Relaxed surfaces of LaNaTi2O6 (R3)

Miller indices refer to the conventional cell with roughly a = 5.5 Å, c = 13.4 Å. A slab's termination, or an adsorbate's site, needn't be the most stable one. Unless it was free, the lattice is the bulk crystal's, which may come from another functional.

A (02-21) slab (5 La, 5 Na, 30 O and 10 Ti atoms), relaxed in r2SCAN with the first 17 atoms held:
50
Lattice="5.4694 0 0 -2.7347 9.0611 0 0 0 27.0805" pbc="T T F"
Ti 2.735 7.528 11.672
O 1.225 6.239 11.986
O 3.027 1.663 12.242
Na 0 1.816 12.264
O -1.517 6.151 12.484
Ti 0 5.074 12.841
O 1.516 3.769 13.145
O 2.433 8.253 13.406
La 0 8.367 13.424
O 4.255 3.678 13.659
Ti 2.735 2.585 14.004
O 1.225 1.296 14.319
O 0.292 5.781 14.574
Na 2.735 5.934 14.596
O 3.953 1.208 14.816
Ti 0 0.131 15.173
O -1.219 7.887 15.477
O 2.598 7.097 7.353
O -1.188 4.487 8.343
Ti 2.847 5.656 8.338
La -2.613 8.923 8.768
O -0.317 8.952 8.84
O 1.424 4.688 8.984
Ti -0.039 3.433 9.397
O 4.255 1.946 9.483
O 1.423 2.206 9.942
O 3.15 6.573 9.891
Na 0.05 6.765 9.97
Ti 2.782 0.893 10.32
O 1.504 8.621 10.768
O -0.343 4.093 11.036
La 2.677 4.15 11.194
O -1.29 8.694 11.28
O 2.423 3.282 15.716
La -0.012 3.549 15.771
O 1.553 7.863 16.036
Ti -0.02 6.738 16.456
O -1.435 5.368 16.673
Na 2.744 1.052 16.832
O 0.378 0.942 16.908
O 1.237 5.341 17.124
Ti 2.713 4.293 17.764
O 4.18 2.919 17.94
O -0.291 7.46 18.091
La 2.758 7.54 18.167
Ti 0.074 1.817 18.501
O 1.471 2.982 18.546
Na -0.098 5.142 19.092
O 3.007 5.371 19.142
O 5.292 0.376 19.49

A (02-21) slab (10 La, 10 Na, 60 O and 20 Ti atoms), relaxed in r2SCAN with the first 36 atoms held:
100
Lattice="5.4694 0 0 0 18.1223 0 0 0 27.3232" pbc="T T F"
O 1.52 4.503 11.57
O 4.255 13.564 11.57
Ti 0 3.411 11.914
Ti 2.735 12.472 11.914
O 3.96 2.121 12.229
O 1.225 11.182 12.229
O 3.027 6.607 12.484
Na 0 6.759 12.507
O 0.292 15.668 12.484
Na 2.735 15.82 12.507
O 1.218 2.033 12.727
O 3.953 11.094 12.727
Ti 2.735 0.956 13.083
Ti 0 10.017 13.083
O 1.516 8.712 13.388
O 4.251 17.773 13.388
O 5.168 4.135 13.649
O 2.433 13.196 13.649
La 2.735 4.25 13.666
La 0 13.311 13.666
O 4.255 8.621 13.902
O 1.52 17.682 13.902
Ti 2.735 7.528 14.246
Ti 0 16.59 14.246
O 1.225 6.239 14.561
O 3.96 15.3 14.561
O 3.027 1.663 14.816
Na 0 1.816 14.839
O 0.292 10.725 14.816
Na 2.735 10.877 14.839
O 3.953 6.151 15.059
O 1.218 15.212 15.059
Ti 0 5.074 15.416
Ti 2.735 14.135 15.416
O 1.516 3.769 15.72
O 4.251 12.83 15.72
O 5.313 2.987 7.61
O 2.552 12.113 7.566
O 0.281 7.126 7.97
Na 2.624 7.38 7.981
O 4.178 9.474 8.509
O 1.571 0.402 8.595
Ti 0.117 1.562 8.598
Ti 2.79 10.658 8.552
La 0.045 4.96 8.888
O 2.411 4.984 9.015
La 2.83 13.888 8.991
O 1.438 9.551 9.123
O 5.155 13.865 9.097
O 4.186 0.526 9.227
Ti 5.426 8.236 9.344
Ti 2.686 17.441 9.638
O 1.473 15.986 9.714
O 3.955 7.104 9.93
O 3.083 11.56 10.114
O 0.413 2.405 10.181
Na 2.774 2.714 10.201
O 4.116 16.163 10.203
Na 5.458 11.53 10.273
O 1.288 7.082 10.422
Ti 2.69 5.847 10.624
Ti 0.038 14.865 10.556
O 4.288 4.539 11.011
O 1.559 13.636 11.038
La 2.757 9.033 11.342
O 5.128 9.129 11.312
O 2.397 18.093 11.295
La 5.412 0.019 11.395
La 5.414 8.488 15.938
O 2.411 8.331 16.036
O 5.152 17.286 15.989
La 2.73 17.547 15.974
O 4.289 3.778 16.315
O 1.568 12.789 16.288
Ti 2.705 2.598 16.68
Ti 5.464 11.731 16.737
O 1.299 1.257 16.917
Na 2.803 5.727 17.137
O 0.44 5.916 17.136
O 4.09 10.328 17.12
Na 0 15.072 17.089
O 3.096 14.9 17.188
O 3.969 1.229 17.369
O 1.44 10.416 17.601
Ti 2.69 9.056 17.69
Ti 5.44 0.17 17.989
O 4.243 7.846 18.078
O 5.145 12.622 18.249
O 1.454 16.929 18.189
O 2.432 3.363 18.317
La 2.783 12.578 18.326
La 0.035 3.422 18.411
Ti 0.15 6.803 18.717
O 1.642 7.893 18.751
Ti 2.802 15.831 18.757
O 4.21 16.974 18.796
Na 2.626 1.019 19.316
O 0.269 1.253 19.373
O 5.308 5.38 19.698
O 2.538 14.368 19.731

A (01-15) slab (5 La, 5 Na, 30 O and 10 Ti atoms), relaxed in r2SCAN with the first 17 atoms held:
50
Lattice="5.4694 0 0 2.7347 9.0678 0 0 0 27.1663" pbc="T T F"
Ti 5.469 1.704 11.857
O 4.251 3.119 12.224
O 5.761 7.421 12.355
O 1.52 2.665 12.481
Na 2.735 7.501 12.487
Ti 2.735 4.185 13.038
O 3.96 5.585 13.393
O 5.168 0.827 13.519
La 2.735 0.886 13.619
O 6.687 5.145 13.642
Ti 5.469 6.648 14.188
O 4.251 8.064 14.554
O 3.027 3.298 14.686
Na 5.469 3.377 14.818
O 6.99 7.609 14.811
Ti 5.469 0.061 15.368
O 1.225 1.461 15.723
O 5.447 2.065 7.412
Na 5.528 6.674 8.094
Ti 5.573 3.511 8.415
O 6.881 4.825 8.382
O 4.066 4.494 8.711
O 5.1 8.894 8.814
La 0.1 0.3 8.939
Ti 2.751 5.7 9.514
O 7.185 7.253 9.555
O 5.827 2.613 9.991
O 4.32 6.706 10.093
Na 2.746 2.559 10.323
Ti 5.454 8.345 10.577
O 4.044 0.65 10.92
O 2.424 4.892 11.075
O 1.27 0.259 11.216
La 5.44 5.073 11.469
O 5.153 5.79 15.773
O 3.93 0.984 15.872
La 2.75 5.658 16.002
Ti 2.739 2.446 16.686
O 1.502 3.895 16.905
Na 5.453 8.186 16.983
O 4.264 3.487 17.122
O 3.03 8.284 17.068
Ti 5.479 4.835 17.95
O 6.727 6.412 18.035
O 2.468 1.497 18.163
O 4.022 6.063 18.338
La 5.559 1.647 18.488
Ti 2.717 7.319 18.64
O 5.709 3.82 19.32
O 8.08 8.742 19.678

A (11-20) slab (4 La, 4 Na, 24 O and 8 Ti atoms), relaxed in r2SCAN with the first 16 atoms held:
40
Lattice="5.4658 0 0 -0.0074 7.7323 0 0 0 26.2881" pbc="T T F"
O 0.013 0.013 11.472
Na 2.873 0.099 11.774
Ti 0.108 2.011 11.774
La 2.838 3.943 11.774
Ti 0.09 5.867 11.774
O 0.009 3.88 12.065
O 1.527 1.736 12.999
O 3.964 6.014 12.991
O 4.264 1.729 13.289
O 1.225 6.022 13.294
O 2.742 3.879 14.207
La 0.109 0.077 14.508
Ti 2.827 2.001 14.508
Na 0.137 3.966 14.508
Ti 2.838 5.877 14.508
O 2.745 0.014 14.8
O 1.131 5.939 8.042
O 4.48 1.887 8.055
Na 0.084 3.903 8.83
O 2.756 3.893 8.908
O 2.815 0.033 9.034
La 0.054 0.027 9.088
Ti 3.05 2.025 9.076
Ti 2.558 5.784 9.069
O 1.152 2.077 10.189
O 4.417 5.678 10.158
O 3.887 2.085 10.688
O 1.686 5.733 10.682
O 1.156 2.139 15.596
O 4.427 5.659 15.583
O 3.89 2.127 16.091
O 1.686 5.627 16.139
O 0.068 0.034 17.037
Ti 0.322 1.971 17.191
Ti 5.303 5.835 17.173
Na 2.81 0.032 17.269
La 2.812 3.909 17.31
O 0.036 3.883 17.514
O 1.749 1.959 18.217
O 3.883 5.846 18.218

A (10-11) slab (6 La, 6 Na, 36 O and 12 Ti atoms), relaxed in r2SCAN with the first 28 atoms held:
60
Lattice="5.4694 0 0 0 9.4648 0 0 0 29.0769" pbc="T T F"
O 1.517 0.887 12.052
O 4.252 5.619 12.052
O 3.036 3.17 12.285
La 0 3.278 12.326
O 0.301 7.902 12.285
La 2.735 8.011 12.326
O 4.244 0.718 12.528
O 1.51 5.45 12.528
Ti 2.735 1.685 13.437
Ti 0 6.417 13.437
O 1.214 2.466 14.276
O 3.949 7.198 14.276
O 2.443 0.014 14.517
O 5.178 4.747 14.517
Na 0 0.158 14.572
Na 2.735 4.89 14.572
O 3.954 2.291 14.768
O 1.219 7.024 14.768
Ti 0 3.277 15.676
Ti 2.735 8.01 15.676
O 1.517 4.039 16.517
O 4.252 8.771 16.517
O 0.301 1.59 16.751
La 2.735 1.698 16.792
O 3.036 6.322 16.751
La 0 6.43 16.792
O 4.244 3.87 16.993
O 1.51 8.602 16.993
O 0.178 2.434 7.555
O 2.405 9.05 7.634
La 0.232 0.077 7.842
O 4.538 7.436 8.196
Ti 3.024 7.922 8.951
Ti 5.404 3.191 9.123
O 3.926 4.062 9.76
O 1.073 8.735 9.875
O 5.209 1.653 10.074
Na 0.091 6.464 10.112
O 2.474 6.459 10.116
O 1.239 3.91 10.232
Na 2.823 1.69 10.303
O 3.818 8.868 10.326
Ti 2.761 4.893 11.061
Ti 0.055 0.05 11.197
Ti 0.065 0.123 17.851
Ti 2.8 4.781 17.982
O 3.873 0.725 18.746
Na 2.832 7.971 18.776
O 1.29 5.691 18.857
O 2.493 3.141 18.956
Na 0.135 3.195 18.961
O 5.203 7.916 19.003
O 1.165 0.781 19.159
O 4.001 5.476 19.28
Ti 5.447 6.41 19.963
Ti 3.081 1.725 20.111
O 4.618 2.187 20.84
La 0.286 0.087 21.214
O 2.418 0.672 21.468
O 0.246 7.18 21.518
